Relaxed structures from a DFT study of CF3COOH adsorbed on bare α-Al2O3(0001)

They can include metastable forms and reference structures, such as a clean host or a free molecule. Learned potentials proposed many of the starting structures, and made any amorphous part.

A slab (Al56C2F3HO86), relaxed in r2SCAN+rVV10 with the first 35 atoms held:
148
Lattice="12.5758 0 0 -6.2879 10.891 0 0 0 28" pbc="T T F"
Al 0.001 0 5
Al 8.085 1.556 5
Al 3.594 3.112 5
Al -0.897 4.668 5
Al 7.187 6.224 5
Al 2.696 7.78 5
Al -1.796 9.335 5
O 11.002 0.59 5.137
O 1.299 1.069 5.137
O 3.871 1.453 5.137
O 6.511 2.146 5.137
O 9.383 2.625 5.137
O -0.621 3.009 5.137
O 2.019 3.702 5.137
O 4.892 4.181 5.137
O 7.464 4.565 5.137
O -2.472 5.258 5.137
O 0.401 5.737 5.137
O 2.972 6.121 5.137
O 5.612 6.814 5.137
O -4.091 7.293 5.137
O -1.519 7.677 5.137
O 1.121 8.369 5.137
O 3.994 8.848 5.137
O 6.565 9.233 5.137
O -3.37 9.925 5.137
O -0.498 10.404 5.137
O 2.074 10.789 5.137
Al 5.391 1.038 6.002
Al 0.899 2.594 6.002
Al 8.984 4.149 6.002
Al 4.492 5.705 6.002
Al 0.001 7.261 6.002
Al -4.49 8.817 6.002
Al 3.594 10.373 6.002
Al 2.7 0.525 6.285
Al 10.779 2.077 6.286
Al 6.285 3.626 6.287
Al 1.8 5.186 6.287
Al -2.689 6.737 6.283
Al 5.382 8.3 6.278
Al 0.902 9.854 6.284
O 4.263 0.044 7.301
O 6.785 0.56 7.282
O 9.596 0.938 7.284
O -0.214 1.632 7.273
O 2.302 2.116 7.28
O 5.1 2.478 7.278
O 7.872 3.18 7.291
O 10.381 3.682 7.288
O 0.611 4.048 7.285
O 3.379 4.725 7.279
O 5.89 5.219 7.275
O 8.691 5.623 7.305
O -1.116 6.285 7.282
O 1.398 6.784 7.271
O 4.213 7.154 7.269
O 6.984 7.834 7.278
O -3.088 8.342 7.292
O -0.284 8.71 7.276
O 2.483 9.402 7.266
O 5.019 9.899 7.287
O -4.785 10.267 7.283
Al 0 0.043 8.181
Al 8.077 1.555 8.187
Al 3.598 3.11 8.185
Al -0.895 4.672 8.187
Al 7.153 6.203 8.166
Al 2.697 7.778 8.155
Al -1.765 9.317 8.196
Al -4.492 8.816 8.479
Al 5.387 1.037 8.598
Al 0.905 2.61 8.595
Al 8.992 4.147 8.601
Al 4.479 5.696 8.619
Al 0.014 7.252 8.592
Al 3.592 10.385 8.598
O 2.962 6.335 9.44
O 5.822 6.714 9.449
O 3.808 8.745 9.409
O 8.363 0.115 9.46
O 11.208 0.471 9.466
O 1.112 0.984 9.467
O 3.878 1.656 9.488
O 6.681 2.035 9.492
O 9.207 2.526 9.497
O -0.613 3.216 9.487
O 2.202 3.595 9.483
O 4.716 4.067 9.462
O 7.476 4.793 9.482
O -2.301 5.156 9.497
O 0.22 5.638 9.486
O -1.492 7.882 9.477
O 1.3 8.26 9.464
O 6.646 9.378 9.529
O -3.274 9.766 9.546
O -0.695 10.298 9.486
O 8.287 7.311 9.603
Al 5.319 8.301 10.386
Al 2.694 0.562 10.519
Al 10.783 2.051 10.499
Al 6.268 3.639 10.507
Al 1.832 5.191 10.491
Al -2.656 6.738 10.541
Al 0.938 9.847 10.478
Al 2.713 7.767 10.726
Al -0.002 0.009 10.792
Al 8.108 1.537 10.775
Al 3.609 3.152 10.775
Al -0.882 4.654 10.766
Al 7.159 6.166 10.766
Al -1.743 9.327 10.811
Al -4.399 8.86 11.053
O 4.257 7.339 11.52
O 6.977 0.437 11.632
O 9.624 1.078 11.642
O -0.39 1.53 11.648
O 2.485 2.031 11.642
O 5.118 2.701 11.643
O 7.691 3.077 11.629
O -2.013 3.549 11.637
O 0.637 4.254 11.634
O 3.228 4.67 11.618
O 6.011 5.144 11.636
O 8.694 5.793 11.631
O 1.604 6.675 11.626
O 6.841 7.788 11.632
O -2.896 8.226 11.607
O -0.229 8.906 11.644
O 2.336 9.298 11.578
O 5.154 9.759 11.564
O -4.755 10.463 11.577
O -2.174 10.87 11.618
O -1.27 6.176 11.653
Al 5.408 1.045 11.781
Al 0.908 2.601 11.814
Al 8.991 4.14 11.803
Al 0.03 7.246 11.805
Al 3.615 10.322 12.036
Al 4.461 5.733 12.173
H 6.549 7.845 12.576
O 4.319 6.306 13.914
F 3.706 9.754 13.955
C 4.698 7.506 14.136
O 5.805 8.003 14.055
F 2.343 8.079 14.392
C 3.569 8.471 14.63
F 3.705 8.783 15.902

A slab (Al56C2F3HO86), relaxed in r2SCAN+rVV10 with the first 35 atoms held:
148
Lattice="12.5758 0 0 -6.2879 10.891 0 0 0 28" pbc="T T F"
Al 0.001 0 5
Al 8.085 1.556 5
Al 3.594 3.112 5
Al -0.897 4.668 5
Al 7.187 6.224 5
Al 2.696 7.78 5
Al -1.796 9.335 5
O 11.002 0.59 5.137
O 1.299 1.069 5.137
O 3.871 1.453 5.137
O 6.511 2.146 5.137
O 9.383 2.625 5.137
O -0.621 3.009 5.137
O 2.019 3.702 5.137
O 4.892 4.181 5.137
O 7.464 4.565 5.137
O -2.472 5.258 5.137
O 0.401 5.737 5.137
O 2.972 6.121 5.137
O 5.612 6.814 5.137
O -4.091 7.293 5.137
O -1.519 7.677 5.137
O 1.121 8.369 5.137
O 3.994 8.848 5.137
O 6.565 9.233 5.137
O -3.37 9.925 5.137
O -0.498 10.404 5.137
O 2.074 10.789 5.137
Al 5.391 1.038 6.002
Al 0.899 2.594 6.002
Al 8.984 4.149 6.002
Al 4.492 5.705 6.002
Al 0.001 7.261 6.002
Al -4.49 8.817 6.002
Al 3.594 10.373 6.002
Al 2.697 0.519 6.282
Al 10.777 2.074 6.281
Al 6.29 3.63 6.287
Al 1.8 5.186 6.282
Al -2.699 6.742 6.285
Al 5.393 8.296 6.285
Al 0.902 9.858 6.285
O 4.281 0.064 7.28
O 6.789 0.551 7.287
O 9.589 0.927 7.28
O -0.222 1.624 7.271
O 2.297 2.123 7.275
O 5.102 2.487 7.283
O 7.873 3.173 7.274
O 10.383 3.669 7.275
O 0.604 4.062 7.292
O 3.378 4.73 7.275
O 5.897 5.228 7.283
O 8.699 5.599 7.274
O -1.107 6.287 7.284
O 1.404 6.788 7.286
O 4.212 7.155 7.28
O 6.977 7.841 7.277
O -3.078 8.344 7.297
O -0.285 8.716 7.286
O 2.473 9.383 7.295
O 4.986 9.893 7.274
O -4.773 10.269 7.284
Al 8.083 1.556 8.176
Al 3.594 3.116 8.168
Al -0.925 4.666 8.186
Al 7.198 6.223 8.18
Al 2.716 7.763 8.191
Al -1.788 9.355 8.177
Al 6.274 10.888 8.156
Al 0.006 7.265 8.526
Al 5.404 1.042 8.62
Al 0.887 2.617 8.57
Al 8.978 4.141 8.588
Al 4.511 5.698 8.589
Al -4.492 8.81 8.609
Al 3.582 10.365 8.592
O 1.084 0.987 9.426
O 6.557 9.444 9.448
O 8.362 0.094 9.481
O 11.168 0.473 9.473
O 3.869 1.629 9.476
O 6.711 2.043 9.453
O 9.205 2.524 9.477
O -0.612 3.231 9.473
O 2.2 3.58 9.471
O 4.713 4.067 9.464
O 7.478 4.767 9.478
O -2.299 5.134 9.466
O 0.226 5.701 9.531
O 3.004 6.319 9.47
O 5.798 6.702 9.482
O 8.307 7.18 9.459
O -1.469 7.867 9.499
O 1.25 8.228 9.533
O 3.802 8.744 9.487
O -3.157 9.846 9.485
O -0.71 10.317 9.527
Al 2.609 0.541 10.341
Al 10.777 2.065 10.474
Al 6.299 3.618 10.467
Al 1.842 5.161 10.496
Al -2.712 6.729 10.493
Al 5.417 8.292 10.488
Al 0.893 9.887 10.52
Al 6.284 10.869 10.736
Al 8.075 1.549 10.755
Al 3.633 3.07 10.752
Al -0.904 4.645 10.784
Al 7.195 6.238 10.768
Al 2.724 7.771 10.789
Al -1.794 9.321 10.764
Al 0.037 7.199 11.281
O -4.728 10.458 11.511
O 6.948 0.467 11.627
O 9.607 1.133 11.618
O -0.378 1.51 11.605
O 2.495 1.948 11.579
O 5.144 2.667 11.585
O 7.689 3.069 11.636
O -2.022 3.539 11.632
O 0.64 4.218 11.61
O 3.225 4.593 11.626
O 6.076 5.111 11.618
O 8.704 5.795 11.633
O -1.301 6.186 11.59
O 1.613 6.639 11.605
O 4.246 7.348 11.634
O 6.825 7.774 11.628
O -2.947 8.233 11.562
O -0.257 8.866 11.606
O 2.307 9.305 11.631
O 5.178 9.779 11.632
Al 0.928 2.567 11.78
Al 8.983 4.14 11.797
Al 4.502 5.685 11.802
Al 3.602 10.372 11.797
Al -4.474 8.838 12.014
O -2.081 10.738 11.996
Al 5.514 1.157 12.269
H -0.766 9.118 13.118
C -1.984 10.535 13.508
F -4.163 9.327 13.828
O -1.441 9.341 13.82
O 4.977 0.745 13.907
F 2.132 0.649 14.037
C -3.366 10.52 14.232
F -3.207 10.324 15.514

A slab (Al56C2F3HO86), relaxed in r2SCAN+rVV10 with the first 35 atoms held:
148
Lattice="12.5758 0 0 -6.2879 10.891 0 0 0 28" pbc="T T F"
Al 0.001 0 5
Al 8.085 1.556 5
Al 3.594 3.112 5
Al -0.897 4.668 5
Al 7.187 6.224 5
Al 2.696 7.78 5
Al -1.796 9.335 5
O 11.002 0.59 5.137
O 1.299 1.069 5.137
O 3.871 1.453 5.137
O 6.511 2.146 5.137
O 9.383 2.625 5.137
O -0.621 3.009 5.137
O 2.019 3.702 5.137
O 4.892 4.181 5.137
O 7.464 4.565 5.137
O -2.472 5.258 5.137
O 0.401 5.737 5.137
O 2.972 6.121 5.137
O 5.612 6.814 5.137
O -4.091 7.293 5.137
O -1.519 7.677 5.137
O 1.121 8.369 5.137
O 3.994 8.848 5.137
O 6.565 9.233 5.137
O -3.37 9.925 5.137
O -0.498 10.404 5.137
O 2.074 10.789 5.137
Al 5.391 1.038 6.002
Al 0.899 2.594 6.002
Al 8.984 4.149 6.002
Al 4.492 5.705 6.002
Al 0.001 7.261 6.002
Al -4.49 8.817 6.002
Al 3.594 10.373 6.002
Al 2.695 0.517 6.284
Al 10.778 2.073 6.287
Al 6.292 3.624 6.285
Al 1.791 5.185 6.283
Al -2.692 6.742 6.286
Al 5.396 8.305 6.278
Al 0.897 9.859 6.286
O 4.28 0.069 7.282
O 6.783 0.569 7.278
O 9.59 0.935 7.279
O -0.213 1.622 7.271
O 2.297 2.115 7.275
O 5.094 2.511 7.301
O 7.869 3.173 7.28
O 10.387 3.672 7.285
O 0.612 4.049 7.282
O 3.379 4.729 7.292
O 5.895 5.235 7.283
O 8.707 5.595 7.273
O -1.102 6.285 7.288
O 1.424 6.777 7.305
O 4.192 7.15 7.278
O 6.963 7.82 7.287
O -3.087 8.336 7.283
O -0.282 8.708 7.291
O 2.474 9.406 7.275
O 4.988 9.89 7.269
O -4.776 10.265 7.266
Al -0.001 0.001 8.155
Al 8.081 1.554 8.185
Al 3.562 3.095 8.196
Al -0.895 4.664 8.186
Al 7.224 6.204 8.181
Al 2.695 7.82 8.166
Al -1.793 9.344 8.187
Al 4.492 5.707 8.479
Al 5.392 1.041 8.598
Al 0.885 2.587 8.592
Al 8.995 4.136 8.595
Al -0.005 7.255 8.601
Al -4.479 8.812 8.598
Al 3.592 10.389 8.619
O 11.193 0.492 9.44
O 3.803 8.717 9.449
O 6.568 9.446 9.409
O 8.351 0.107 9.462
O 1.115 0.97 9.464
O 3.877 1.678 9.486
O 6.682 2.039 9.487
O 9.2 2.521 9.483
O -0.616 3.215 9.486
O 2.184 3.576 9.477
O 4.706 4.177 9.546
O 7.483 4.77 9.467
O -2.297 5.148 9.486
O 0.227 5.64 9.497
O 5.697 6.672 9.53
O 8.279 7.175 9.465
O -1.517 7.88 9.496
O 1.312 8.245 9.481
O -3.183 9.816 9.46
O -0.679 10.312 9.492
O 3.088 6.284 9.603
Al 5.429 8.36 10.387
Al 2.67 0.489 10.477
Al 10.767 2.043 10.49
Al 6.326 3.611 10.519
Al 1.775 5.156 10.541
Al -2.716 6.753 10.499
Al 0.916 9.869 10.506
Al 6.269 10.883 10.726
Al 8.112 1.524 10.775
Al 3.561 3.071 10.811
Al -0.917 4.662 10.766
Al 7.196 6.222 10.792
Al 2.66 7.833 10.766
Al -1.824 9.326 10.775
Al 4.484 5.606 11.054
O 5.126 9.76 11.522
O 6.967 0.443 11.643
O 9.618 1.095 11.618
O -0.41 1.499 11.625
O 2.439 1.97 11.644
O 5.112 2.673 11.618
O 7.704 3.057 11.642
O -2.023 3.547 11.634
O 3.184 4.62 11.607
O 6.05 5.112 11.577
O 8.707 5.797 11.648
O -1.309 6.194 11.637
O 1.569 6.69 11.63
O 4.224 7.298 11.633
O 6.774 7.773 11.564
O -2.98 8.243 11.642
O -0.282 8.917 11.629
O 2.348 9.339 11.635
O -4.792 10.444 11.577
O -2.211 10.856 11.632
O 0.595 4.237 11.653
Al 5.388 1.019 11.781
Al 0.872 2.576 11.805
Al 8.985 4.138 11.814
Al -0.011 7.26 11.803
Al -4.545 8.825 12.037
Al 3.633 10.386 12.172
H 4.42 7.522 12.577
O 4.191 10.216 13.915
F -5.087 9.036 13.955
O 4.926 8.084 14.06
C 5.045 9.292 14.137
F 0.423 0.161 14.378
C 6.444 9.795 14.625
F 6.648 9.53 15.899
